Relaxed surfaces of KI13Be6 (R-3)

Miller indices refer to the conventional cell with roughly a = 17.1 Å, c = 7.7 Å. A slab's termination, or an adsorbate's site, needn't be the most stable one. Unless it was free, the lattice is the bulk crystal's, which may come from another functional.

A (11-20) slab (12 Be, 26 I and 2 K atoms), relaxed in r2SCAN+rVV10 with the first 18 atoms held:
40
Lattice="7.8049 0 0 2.6016 9.8096 0 0 0 31.6684" pbc="T T F"
Be 4.615 4.341 12.347
I 2.527 5.57 12.296
I 6.433 5.698 13.136
I 7.88 1.791 13.71
Be 5.792 8.025 13.823
I 3.974 2.583 14.018
Be 5.792 1.221 14.799
I 7.88 8.684 14.861
I 3.974 8.02 15.393
I 1.301 4.905 16.275
K 5.203 4.905 16.275
I 6.433 1.789 17.158
I 2.527 1.126 17.689
Be 4.615 8.589 17.751
I 6.433 7.227 18.532
Be 4.615 1.784 18.728
I 2.527 8.019 18.841
I 3.974 4.111 19.415
K 10.212 9.685 7.365
I 4.218 0.166 7.589
I 3.757 6.714 8.568
I 7.712 5.999 9.251
I 1.234 2.261 9.954
Be 7.346 3.856 9.991
Be 2.141 6.738 10.191
I 5.169 3.111 10.342
I 9.191 9.032 10.898
Be 0.592 0.514 11.722
I 5.293 9.141 11.763
Be 5.84 5.432 20.169
I 7.873 4.198 20.277
I 5.155 0.668 20.769
Be 9.86 9.275 20.856
I 1.248 0.772 21.688
I 5.218 6.637 22.201
Be 8.178 3.009 22.41
Be 3.025 5.947 22.59
I 9.177 7.563 22.575
I 2.585 3.844 23.383
I 6.55 2.989 23.984

A (11-20) slab (24 Be, 52 I and 4 K atoms), relaxed in r2SCAN+rVV10 with the first 40 atoms held:
80
Lattice="7.8049 0 0 -2.6016 19.6192 0 0 0 32.5507" pbc="T T F"
Be 4.615 4.341 12.347
I 2.527 5.57 12.296
Be -0.589 14.151 12.347
I 5.128 15.379 12.296
I 6.433 5.698 13.136
I 1.229 15.508 13.136
I 0.075 1.791 13.71
I 2.677 11.6 13.71
Be 5.792 8.025 13.823
Be 0.589 17.835 13.823
I 3.974 2.583 14.018
I -1.229 12.393 14.018
Be 5.792 1.221 14.799
Be 0.589 11.03 14.799
I 0.075 8.684 14.861
I 2.677 18.494 14.861
I 3.974 8.02 15.393
I -1.229 17.83 15.393
I 1.301 4.905 16.275
K 5.203 4.905 16.275
K 0 14.714 16.275
I 3.902 14.714 16.275
I 6.433 1.789 17.158
I 1.229 11.599 17.158
I 2.527 1.126 17.689
I 5.128 10.935 17.689
Be 4.615 8.589 17.751
Be -0.589 18.398 17.751
I 6.433 7.227 18.532
I 1.229 17.036 18.532
Be 4.615 1.784 18.728
Be -0.589 11.594 18.728
I 2.527 8.019 18.841
I 5.128 17.829 18.841
I 3.974 4.111 19.415
I -1.229 13.921 19.415
Be 5.792 5.468 20.204
Be 0.589 15.278 20.204
I 0.075 4.24 20.255
I 2.677 14.049 20.255
K 5.039 19.514 7.359
I 4.254 0.142 7.601
I 3.843 6.771 8.594
I -1.423 16.54 8.579
I 0 5.943 9.2
I 2.531 15.821 9.233
I 1.255 2.241 9.96
Be -0.439 3.837 9.989
I 3.835 12.055 9.962
Be 2.188 13.675 9.958
Be 2.22 6.757 10.172
Be 4.756 16.559 10.192
I 5.186 3.115 10.343
I -0.003 12.947 10.332
I 1.36 9.022 10.872
I 3.997 18.843 10.902
Be 0.602 0.516 11.723
Be 3.148 10.336 11.697
I 5.253 9.142 11.78
I 0.097 18.947 11.766
I 5.106 0.672 20.785
I -0.05 10.478 20.771
Be 4.601 19.104 20.828
Be 2.056 9.283 20.854
I 1.207 0.776 21.649
I 3.843 10.598 21.679
I 5.206 6.673 22.219
I 0.018 16.505 22.208
Be 0.447 3.061 22.359
Be 2.983 12.863 22.378
Be 3.016 5.944 22.593
I 1.368 7.564 22.588
Be 5.642 15.783 22.562
I 3.948 17.378 22.591
I 2.672 3.798 23.318
I 5.203 13.676 23.351
I 6.626 3.08 23.972
I 1.36 12.848 23.957
I 0.949 19.477 24.949
K 0.164 0.106 25.192

A (10-10) slab (18 Be, 39 I and 3 K atoms), relaxed in r2SCAN+rVV10 with the first 28 atoms held:
60
Lattice="7.8049 0 0 0 16.9907 0 0 0 30.5355" pbc="T T F"
Be 5.792 14.538 12.147
I 2.527 2.566 12.154
I 3.974 16.108 12.152
I 1.372 6.238 12.685
I 6.433 2.257 12.946
I 5.278 5.93 13.477
I 3.831 9.378 13.478
Be 2.013 10.948 13.483
Be 3.19 7.019 14.047
I 7.73 9.909 14.142
I 6.433 13.851 14.474
I 2.527 13.011 14.603
Be 5.792 3.929 14.704
I 1.301 0 15.268
K 5.203 0 15.268
Be 4.615 13.062 15.831
I 0.075 3.98 15.933
I 3.974 3.139 16.061
I 2.677 7.081 16.393
Be 7.216 9.971 16.489
Be 0.589 6.043 17.052
I 6.576 7.613 17.057
I 5.128 11.061 17.058
I 3.974 14.734 17.59
I 1.229 10.752 17.851
I 6.433 0.882 18.383
Be 4.615 2.452 18.388
I 0.075 14.425 18.382
I 6.612 14.705 7.631
I 1.226 0.868 8.474
I 2.649 14.375 8.594
Be 0.409 15.49 9.019
I 5.187 1.419 9.259
Be 7.37 2.247 9.27
I 3.757 5.348 9.475
I 7.7 4.471 9.739
K 2.39 8.435 9.929
I 6.725 8.629 10.152
Be 3.092 12.998 10.374
Be 2.126 4.625 10.909
I 5.26 12.473 11.004
I 1.371 11.654 11.153
I 0.046 15.587 11.438
Be 4.582 1.503 11.599
Be 5.825 15.488 18.936
I 2.556 1.404 19.097
I 1.231 5.337 19.382
I 5.147 4.518 19.532
Be 0.476 12.366 19.626
Be 7.314 3.992 20.162
I 3.682 8.361 20.383
K 0.212 8.556 20.607
I 2.706 12.52 20.797
I 6.65 11.643 21.061
Be 3.037 14.744 21.266
I 5.219 15.572 21.277
Be 2.193 1.501 21.517
I 7.758 2.616 21.942
I 1.375 16.123 22.061
I 3.795 2.286 22.905

A (14-50) slab (24 Be, 52 I and 4 K atoms), relaxed in r2SCAN+rVV10 with the first 28 atoms held:
80
Lattice="7.8049 0 0 2.6016 25.9537 0 0 0 29.6243" pbc="T T F"
I 6.433 3.631 12.106
Be 8.394 24.81 12.211
Be 3.19 8.516 12.287
Be 4.615 14.787 12.897
Be 5.792 5.605 13.516
Be 7.216 11.876 14.126
Be 4.615 21.536 14.202
I 3.974 16.761 14.308
I 5.128 13.054 14.48
I 6.433 19.994 14.494
I 2.677 9.02 14.579
I 9.034 24.575 14.626
I 7.88 5.888 14.713
I 1.301 1.854 14.812
K 5.203 1.854 14.812
I 5.128 23.774 14.911
I 3.974 5.086 14.998
I 2.527 20.641 15.045
I 6.576 9.668 15.13
I 7.88 16.607 15.144
I 9.034 12.901 15.317
Be 8.394 8.125 15.422
Be 5.792 17.785 15.498
Be 7.216 24.056 16.108
Be 8.394 14.874 16.727
Be 9.818 21.146 17.337
Be 4.615 4.852 17.413
I 3.974 0.076 17.519
I 9.199 24.161 7.742
K 2.415 9.35 7.947
I 1.205 1.463 8.002
I 3.743 6.138 8.114
I 6.831 9.52 8.242
Be 7.35 2.973 8.521
I 7.697 5.245 8.542
I 5.162 2.162 8.654
I 5.234 24.007 8.761
Be 2.995 25.183 8.965
Be 2.125 5.637 9.656
Be 5.68 22.979 10.764
Be 4.557 2.654 10.946
I 1.38 7.558 11.084
I 3.824 10.729 11.197
K 5.009 18.38 11.179
I 2.517 3.842 11.279
I 6.233 15.216 11.311
I 2.638 25.719 11.325
I 9.327 18.629 11.356
I 7.852 22.574 11.469
I 7.746 11.336 11.829
Be 2.097 12.188 11.766
I 2.395 14.465 11.783
I 3.966 21.789 11.781
I 3.958 0.407 11.947
I 5.28 7.341 11.94
I 6.444 3.303 17.688
I 7.73 22.321 17.668
I 1.237 7.88 17.838
I 5.225 18.315 17.793
I 2.797 15.189 17.853
Be 3.057 17.466 17.886
I 5.154 7.094 18.144
I 2.56 3.954 18.298
I 3.672 11.047 18.266
I 6.764 14.449 18.306
K 7.982 11.279 18.44
I 9.167 18.951 18.41
I 2.666 25.816 18.356
I 3.812 22.114 18.557
Be 5.84 1.052 18.69
Be 7.324 6.697 18.857
Be 2.975 23.996 19.987
Be 2.203 4.499 20.659
I 7.772 5.689 20.865
I 5.219 1.541 20.978
Be 3.025 0.759 21.121
I 5.194 24.458 21.151
I 9.154 23.466 21.472
I 1.373 2.284 21.621
I 3.811 5.523 21.871

A (02-21) slab (24 Be, 52 I and 4 K atoms), relaxed in r2SCAN+rVV10 with the first 26 atoms held:
80
Lattice="11.1041 0 0 3.7896 21.8826 0 0 0 26.2672" pbc="T T F"
Be 5.33 3.052 11.267
Be 7.225 13.993 11.267
I 10.915 9.433 11.882
I 12.809 20.374 11.882
I 7.394 2.212 12.22
I 9.289 13.154 12.22
I 8.88 6.147 12.287
I 10.775 17.088 12.287
I 7.027 9.719 12.868
I 8.922 20.66 12.868
Be 2.022 4.69 13.14
K 5.552 6.596 13.134
Be 9.082 8.503 13.127
Be 3.916 15.631 13.14
K 7.447 17.538 13.134
Be 10.977 19.444 13.127
I 4.077 3.474 13.399
I 5.972 14.415 13.399
I 1.816 0.039 14.048
I 2.224 7.046 13.98
I 3.71 10.98 14.048
I 4.119 17.987 13.98
I 11.294 3.759 14.385
I 13.189 14.701 14.385
Be 5.774 10.141 15
Be 7.669 21.082 15
I 11.565 7.898 7.809
I 13.665 19.011 7.759
K 5.27 21.495 8.272
I 7.955 0.541 8.585
Be 9.835 9.032 8.611
I 9.746 11.413 8.59
Be 11.862 20.04 8.606
I 9.319 4.466 8.723
I 11.27 15.384 8.697
I 9.733 19.144 9.014
I 7.657 8.207 9.079
I 4.083 1.561 9.942
I 5.959 12.608 9.939
I 7.671 16.073 9.949
I 5.709 5.066 9.963
Be 7.934 6.054 10.071
Be 9.918 16.927 10.056
Be 12.855 14.576 10.217
Be 10.903 3.791 10.27
I 3.801 8.468 10.741
I 5.71 19.518 10.724
I 1.515 5.229 10.803
Be 10.54 11.655 10.847
I 12.945 12.356 10.766
I 3.398 16.104 10.794
Be 8.645 0.712 10.887
I 11.018 1.546 10.904
I 9.296 0.705 15.363
Be 0.564 1.539 15.38
Be 2.459 12.479 15.42
I 7.289 4.616 15.543
I 9.601 8.029 15.473
I 11.158 11.778 15.502
I 9.198 15.666 15.526
I 11.484 18.904 15.464
Be 13.2 20.342 15.998
Be 11.248 9.558 16.05
Be 3.081 7.206 16.211
Be 5.065 18.08 16.196
I 5.126 0.69 16.325
I 5.328 8.061 16.318
I 7.04 11.526 16.328
I 7.289 19.068 16.304
I 5.342 15.927 17.189
I 3.266 4.99 17.253
I 3.68 19.668 17.544
I 1.729 8.75 17.57
I 1.254 1.71 17.682
Be 1.137 4.094 17.661
I 3.253 12.72 17.677
Be 3.164 15.102 17.657
K 7.729 2.639 17.995
I 10.438 5.123 18.508
I 12.538 16.235 18.458

A (21-31) slab (18 Be, 39 I and 3 K atoms), relaxed in r2SCAN+rVV10 with the first 24 atoms held:
60
Lattice="10.1487 0 0 2.0732 14.1501 0 0 0 29.1284" pbc="T T F"
I 3.809 8.176 12.15
I 5.824 1.785 12.329
K 8.148 6.033 12.309
I 10.472 10.281 12.29
I 2.338 3.89 12.469
Be 4.738 3.937 12.581
I 12.179 13.966 12.618
Be 6.843 14.085 13.442
I 9.23 3.361 14.229
I 10.844 7.092 14.208
Be 1.166 4.745 14.409
I 5.589 5.152 14.47
I 7.148 9.05 14.574
I 8.707 12.947 14.678
Be 2.98 13.354 14.739
I 2.992 0.588 14.919
I 3.451 11.007 14.94
Be 7.452 4.014 15.706
I 2.117 4.133 16.529
Be 7.484 0.013 16.567
I 9.884 0.059 16.679
I 6.398 2.164 16.819
K 6.147 12.066 16.839
I 3.823 7.818 16.858
I 10.084 10.029 7.878
I 6.448 12.136 7.857
I 3.983 7.914 8.062
K 9.843 0.874 8.361
Be 8.272 11.179 8.999
I 2.879 1.227 9.433
I 3.038 11.754 9.518
Be 5.154 13.119 9.836
I 8.936 3.437 10.065
Be 4.244 7.046 10.109
Be 9.72 9.071 10.068
I 9.419 13.093 10.091
I 10.729 6.937 10.217
I 5.325 4.988 10.347
I 7.381 9.243 10.285
Be 11.483 12.241 11.146
I 5.975 12.351 11.972
Be 1.472 8.018 12.167
I 10.455 9.937 17.046
I 8.101 5.818 17.149
Be 2.688 9.958 17.094
Be 2.702 5.938 18.04
I 3.244 0.594 18.796
I 8.959 13.192 18.776
I 7.054 9.336 18.858
I 3.508 11.228 18.98
Be 9.952 11.094 19.094
Be 9.164 5.037 19.23
I 4.503 4.75 19.28
I 11.092 6.626 19.469
I 9.584 2.854 19.572
Be 4.963 9.515 19.643
Be 5.608 6.361 20.505
I 7.757 6.021 21.208
I 10.344 10.358 21.166
I 4.266 8.111 21.397

A (4-3-11) slab (18 Be, 39 I and 3 K atoms), relaxed in r2SCAN+rVV10 with the first 20 atoms held:
60
Lattice="11.1041 0 0 -1.7625 16.1967 0 0 0 25.906" pbc="T T F"
I 9.289 10.947 11.396
I 3.442 14.207 11.744
I 2.224 4.6 11.754
I 7.027 7.491 11.92
Be 7.225 12.054 12.018
Be 9.082 6.257 12.077
Be -1.177 15.184 12.212
I 0.19 1.365 12.458
I 7.572 14.377 12.522
K 5.552 4.456 12.701
I -0.19 7.547 12.945
I 1.77 10.732 12.88
Be -0.586 9.925 13.19
Be 2.022 2.655 13.325
Be 2.117 13.055 13.384
I 4.077 1.421 13.483
I 8.88 4.311 13.649
I 5.9 10.901 13.658
I 0.053 14.162 14.006
I 3.723 7.391 14.51
I 10.887 1.57 7.832
I 1.884 5.128 7.846
I 3.964 14.728 7.892
I 6.923 8.29 7.958
I 2.209 11.582 8.707
I 0.037 8.506 8.791
Be 0.216 6.19 9.049
Be 1.412 0.726 9.127
I 5.454 4.905 9.22
Be 2.182 9.385 9.34
K 6.927 15.547 9.269
I 3.531 1.662 9.391
Be 3.217 4.045 9.632
Be 3.97 13.151 9.624
Be 5.859 7.286 9.697
I 6.073 11.93 9.795
I -0.458 14.677 9.935
I 9.607 4.999 10.012
I 3.659 8.185 10.594
I 7.313 1.817 10.942
I 7.497 0.76 14.935
I 1.473 3.896 15.361
I 9.713 10.481 15.369
I 3.324 13.366 15.501
Be 5.267 1.684 15.78
Be 7.9 4.909 15.798
Be 5.327 12.035 15.775
I 7.578 7.281 16.008
I 5.634 4.081 16.142
Be 9.705 8.245 16.204
Be 7.21 15.703 16.191
Be -0.22 2.669 16.385
I 0.017 0.379 16.722
I 7.145 13.484 16.702
I 0.331 7.41 17.343
K 1.795 10.622 17.329
I 4.161 0.671 17.449
I 5.21 10.384 17.406
I 9.238 3.825 17.554
I -0.112 13.231 17.989

A (3-1-21) slab (18 Be, 39 I and 3 K atoms), relaxed in r2SCAN+rVV10 with the first 25 atoms held:
60
Lattice="10.1487 0 0 -2.0732 14.1501 0 0 0 30.1224" pbc="T T F"
I 4.697 3.914 12.309
I 7.825 1.167 12.352
K 2.001 6.033 12.797
I 6.326 10.899 13.241
I -0.695 8.152 13.284
I -0.559 4.204 14.245
I 2.919 13.163 14.224
I 1.957 1.438 14.324
Be 6.77 0.614 14.439
Be 5.168 4.376 14.619
Be 8.739 6.357 14.886
I 6.34 6.478 14.899
I 3.001 9.05 15.061
I -0.337 11.621 15.223
Be 7.412 11.742 15.237
Be 0.835 13.723 15.503
Be 1.305 3.335 15.683
I 6.118 2.511 15.799
I 3.083 4.936 15.898
I 6.561 13.896 15.877
I 6.698 9.948 16.839
I -0.323 7.2 16.881
K 4.002 12.066 17.326
I 3.379 0.035 17.813
I 0.251 2.782 17.771
I 3.369 9.413 7.48
I 0.285 12.419 7.74
K 0.168 0.817 8.542
Be 2.128 9.145 9.312
I 0.84 7.171 9.561
I 5.571 12.387 9.656
I 8.006 9.542 9.821
Be 0.862 12.538 9.976
I 4.388 0.457 10.374
I 1.109 3.232 10.497
I 7.852 5.545 10.768
Be 4.465 13.983 10.93
Be -1.124 7.671 10.974
I 1.915 10.676 11.102
Be 7.41 11.427 11.195
I 4.594 7.828 11.29
I -1.055 13.114 11.443
Be 5.76 5.964 11.718
Be 0.204 12.204 18.604
I 1.403 10.35 18.733
I 7.06 4.994 18.798
I 3.87 7.445 18.795
Be 8.783 6.63 19.025
I 6.934 0.662 19.256
Be 1.533 4.075 19.29
Be 7.111 10.396 19.256
I 8.217 12.589 19.409
I 3.717 3.533 19.822
Be 5.024 5.729 19.942
I 8.367 8.618 20.284
I 0.437 5.692 20.486
I 5.163 10.644 20.619
Be 4.062 8.429 21.103
I 5.377 6.571 22.117
I 2.231 8.889 22.384
